Relaxed structures: P63/mmc Mg(0001) on P213 PdGa(100)

17 cells of Mg(0001) on 6 of PdGa(100), with [7-5-20] along [012]; the film is strained by +2.4% and −3.6% in the plane and +0.3% along its normal. The learned potential PET-MAD placed the film on the substrate, for up to three pairs of terminations. DFT then relaxed up to 6 Å on each side of the interface, with the rest of the substrate held and the rest of the film rigid, and the same atoms of each slab alone.

The interface (Ga60Mg85Pd60), relaxed in r2SCAN+rVV10:
205
Lattice="4.8894 9.7789 0 -9.7789 9.7789 0 0 0 36" pbc="T T F"
Ga -3.215 6.737 6.506
Ga 1.675 6.737 6.506
Ga -8.104 11.627 6.506
Ga -3.215 11.627 6.506
Ga 1.675 11.627 6.506
Ga -3.215 16.516 6.506
Pd -4.107 4.258 6.559
Pd 0.782 4.258 6.559
Pd -8.997 9.148 6.559
Pd -4.107 9.148 6.559
Pd 0.782 9.148 6.559
Pd -4.107 14.037 6.559
Ga -1.65 4.172 7.196
Ga -6.54 9.061 7.196
Ga -1.65 9.061 7.196
Ga 3.239 9.061 7.196
Ga -6.54 13.95 7.196
Ga -1.65 13.95 7.196
Pd -0.738 1.752 7.407
Pd -5.628 6.641 7.407
Pd -0.738 6.641 7.407
Pd -5.628 11.531 7.407
Pd -0.738 11.531 7.407
Pd -5.628 16.42 7.407
Ga 0.75 3.23 8.89
Pd -3.159 5.651 8.899
Pd 1.731 5.651 8.899
Ga -4.139 8.119 8.89
Ga 0.75 8.119 8.89
Pd -8.048 10.54 8.899
Pd -3.159 10.54 8.899
Pd 1.731 10.54 8.899
Ga -4.139 13.009 8.89
Ga 0.75 13.009 8.89
Pd -3.159 15.43 8.899
Ga -4.139 17.898 8.89
Ga -0.777 0.781 9.77
Pd -1.739 3.185 9.839
Ga -5.666 5.671 9.77
Ga -0.777 5.671 9.77
Pd -6.628 8.074 9.839
Pd -1.739 8.074 9.839
Pd 3.151 8.074 9.839
Ga -5.666 10.56 9.77
Ga -0.777 10.56 9.77
Pd -6.628 12.964 9.839
Pd -1.738 12.964 9.839
Ga -5.666 15.45 9.77
Pd -4.193 4.193 11.246
Pd 0.696 4.193 11.246
Pd -9.083 9.083 11.246
Pd -4.193 9.083 11.246
Pd 0.696 9.083 11.246
Pd -4.193 13.972 11.246
Ga -3.212 6.566 11.317
Ga 1.677 6.566 11.317
Ga -8.102 11.456 11.317
Ga -3.212 11.456 11.317
Ga 1.677 11.456 11.317
Ga -3.213 16.345 11.317
Ga -1.676 4.149 12.183
Pd -5.624 6.632 12.243
Ga -6.594 9.033 12.208
Ga -1.698 9.044 12.173
Ga 3.211 9.021 12.205
Pd -0.713 11.526 12.246
Ga -6.581 13.928 12.21
Ga -1.713 13.912 12.201
Pd -0.699 1.766 12.28
Pd -0.691 6.659 12.256
Pd -5.6 11.541 12.268
Pd -5.588 16.427 12.296
Pd -3.144 5.602 13.652
Pd 1.779 5.62 13.721
Ga -4.15 8.1 13.683
Pd -8.047 10.497 13.71
Pd -3.162 10.496 13.685
Pd 1.777 10.482 13.684
Ga 0.787 12.972 13.688
Pd -3.178 15.367 13.721
Ga 0.772 3.25 13.782
Ga 0.78 8.104 13.792
Ga -4.157 12.994 13.8
Ga -4.129 17.888 13.795
Ga -0.719 5.705 14.603
Pd -1.753 8.078 14.602
Ga -5.674 10.524 14.606
Ga -0.724 10.521 14.588
Ga -0.78 15.378 14.57
Ga -0.719 0.819 14.661
Pd -1.705 3.234 14.673
Pd -6.628 7.987 14.706
Pd 3.144 8.084 14.74
Pd -6.63 12.943 14.725
Pd -1.769 12.858 14.65
Ga -5.63 15.462 14.697
Pd -4.181 4.182 16.03
Ga -3.285 6.621 16.086
Pd -4.242 9.049 16.064
Ga 1.709 11.551 16.099
Pd 0.699 4.328 16.217
Pd -9.037 9.116 16.194
Pd 0.751 9.159 16.224
Ga -8.214 11.527 16.246
Ga -3.312 11.498 16.34
Pd -4.215 13.953 16.279
Ga -3.234 16.346 16.297
Ga 1.664 6.698 16.372
Ga -1.835 9.25 16.853
Ga -1.714 13.812 16.943
Ga -1.781 4.472 16.951
Pd -0.818 6.89 17.046
Ga 3.251 9.344 16.981
Ga -6.627 14.055 17.009
Pd -5.572 6.432 17.117
Ga -6.572 8.85 17.094
Pd -5.795 11.389 17.099
Pd -0.6 11.528 17.094
Pd -0.788 2.077 17.192
Pd -5.65 16.573 17.163
Mg -4.02 9.651 18.752
Mg 1.476 11.023 18.83
Mg 0.264 14.001 18.825
Mg -2.739 6.611 18.934
Mg -8.235 12.815 18.861
Mg -3.978 17.664 18.911
Mg 0.472 5.788 18.989
Mg -2.967 14.897 19.03
Mg -0.502 8.785 19.09
Mg 2.492 8.067 19.202
Mg -4.884 12.567 19.153
Mg -0.362 0.688 19.298
Mg -6.963 10.23 19.334
Mg -1.853 11.782 19.284
Mg -1.514 3.485 19.429
Mg -6.06 15.243 19.379
Mg -5.827 7.304 19.47
Mg -2.443 8.433 21.551
Mg 1.886 4.979 21.678
Mg -1.271 5.527 21.694
Mg -4.363 6.075 21.721
Mg 0.757 7.797 21.719
Mg -8.679 9.556 21.739
Mg 2.744 10.148 21.693
Mg -0.378 10.67 21.71
Mg -3.566 11.293 21.685
Mg -6.696 11.958 21.745
Mg 1.549 12.973 21.7
Mg -1.533 13.63 21.673
Mg -2.708 16.494 21.745
Mg -0.031 2.636 21.801
Mg -5.535 9.038 21.8
Mg -4.637 14.179 21.762
Mg -5.809 17.088 21.781
Mg -0.38 0.833 24.297
Mg -1.53 3.709 24.297
Mg 0.483 6.01 24.297
Mg -2.68 6.586 24.297
Mg -5.844 7.161 24.297
Mg 2.497 8.311 24.297
Mg -0.667 8.886 24.297
Mg -3.831 9.462 24.297
Mg -6.995 10.037 24.297
Mg 1.346 11.187 24.297
Mg -1.818 11.763 24.297
Mg -4.981 12.338 24.297
Mg -8.145 12.913 24.297
Mg 0.196 14.064 24.297
Mg -2.968 14.639 24.297
Mg -6.132 15.214 24.297
Mg -4.119 17.515 24.297
Mg -0.092 2.66 26.897
Mg 1.921 4.961 26.897
Mg -1.243 5.536 26.897
Mg -4.407 6.111 26.897
Mg 0.77 7.837 26.897
Mg -2.393 8.412 26.897
Mg -5.557 8.987 26.897
Mg -8.721 9.562 26.897
Mg 2.784 10.138 26.897
Mg -0.38 10.713 26.897
Mg -3.544 11.288 26.897
Mg -6.707 11.863 26.897
Mg 1.633 13.014 26.897
Mg -1.53 13.589 26.897
Mg -4.694 14.164 26.897
Mg -2.681 16.465 26.897
Mg -5.845 17.04 26.897
Mg -0.383 0.826 29.517
Mg -1.533 3.702 29.517
Mg 0.48 6.003 29.517
Mg -2.684 6.578 29.517
Mg -5.848 7.153 29.517
Mg 2.493 8.303 29.517
Mg -0.67 8.879 29.517
Mg -3.834 9.454 29.517
Mg -6.998 10.029 29.517
Mg 1.343 11.18 29.517
Mg -1.821 11.755 29.517
Mg -4.985 12.33 29.517
Mg -8.149 12.905 29.517
Mg 0.192 14.056 29.517
Mg -2.971 14.631 29.517
Mg -6.135 15.206 29.517
Mg -4.122 17.507 29.517

The strained slab of P63/mmc Mg(0001) alone (Mg85), relaxed in r2SCAN+rVV10:
85
Lattice="4.8894 9.7789 0 -9.7789 9.7789 0 0 0 24" pbc="T T F"
Mg -0.377 0.794 6.781
Mg -1.528 3.672 6.793
Mg 0.487 5.973 6.784
Mg -2.679 6.548 6.786
Mg -5.843 7.122 6.781
Mg 2.499 8.273 6.782
Mg -0.668 8.847 6.784
Mg -3.831 9.424 6.786
Mg -6.993 9.998 6.785
Mg 1.346 11.146 6.783
Mg -1.816 11.725 6.791
Mg -4.981 12.3 6.788
Mg -8.143 12.874 6.788
Mg 0.198 14.025 6.785
Mg -2.966 14.602 6.785
Mg -6.13 15.176 6.78
Mg -4.115 17.476 6.785
Mg -0.08 2.663 9.407
Mg 1.934 4.963 9.404
Mg -1.229 5.539 9.404
Mg -4.395 6.114 9.404
Mg 0.782 7.84 9.403
Mg -2.38 8.414 9.404
Mg -5.546 8.989 9.405
Mg -8.71 9.565 9.404
Mg 2.796 10.14 9.403
Mg -0.368 10.718 9.405
Mg -3.532 11.288 9.405
Mg -6.695 11.865 9.407
Mg 1.645 13.017 9.404
Mg -1.518 13.594 9.404
Mg -4.683 14.168 9.403
Mg -2.67 16.469 9.405
Mg -5.834 17.043 9.401
Mg -0.372 0.81 11.999
Mg -1.523 3.686 11.999
Mg 0.49 5.987 11.999
Mg -2.673 6.563 11.999
Mg -5.837 7.138 11.999
Mg 2.504 8.288 11.999
Mg -0.66 8.863 11.999
Mg -3.824 9.439 11.999
Mg -6.987 10.014 11.999
Mg 1.353 11.164 11.999
Mg -1.81 11.74 11.999
Mg -4.974 12.315 11.999
Mg -8.138 12.89 11.999
Mg 0.203 14.04 11.999
Mg -2.961 14.616 11.999
Mg -6.125 15.191 11.999
Mg -4.111 17.492 11.999
Mg -0.085 2.637 14.599
Mg 1.928 4.938 14.599
Mg -1.236 5.513 14.599
Mg -4.399 6.088 14.599
Mg 0.778 7.814 14.599
Mg -2.386 8.389 14.599
Mg -5.55 8.964 14.599
Mg -8.713 9.539 14.599
Mg 2.791 10.115 14.599
Mg -0.373 10.69 14.599
Mg -3.537 11.265 14.599
Mg -6.7 11.84 14.599
Mg 1.641 12.991 14.599
Mg -1.523 13.566 14.599
Mg -4.687 14.141 14.599
Mg -2.674 16.442 14.599
Mg -5.837 17.017 14.599
Mg -0.376 0.802 17.22
Mg -1.526 3.679 17.22
Mg 0.487 5.98 17.22
Mg -2.677 6.555 17.22
Mg -5.84 7.13 17.22
Mg 2.5 8.28 17.22
Mg -0.663 8.856 17.22
Mg -3.827 9.431 17.22
Mg -6.991 10.006 17.22
Mg 1.35 11.156 17.22
Mg -1.814 11.732 17.22
Mg -4.978 12.307 17.22
Mg -8.141 12.882 17.22
Mg 0.2 14.033 17.22
Mg -2.964 14.608 17.22
Mg -6.128 15.183 17.22
Mg -4.115 17.484 17.22
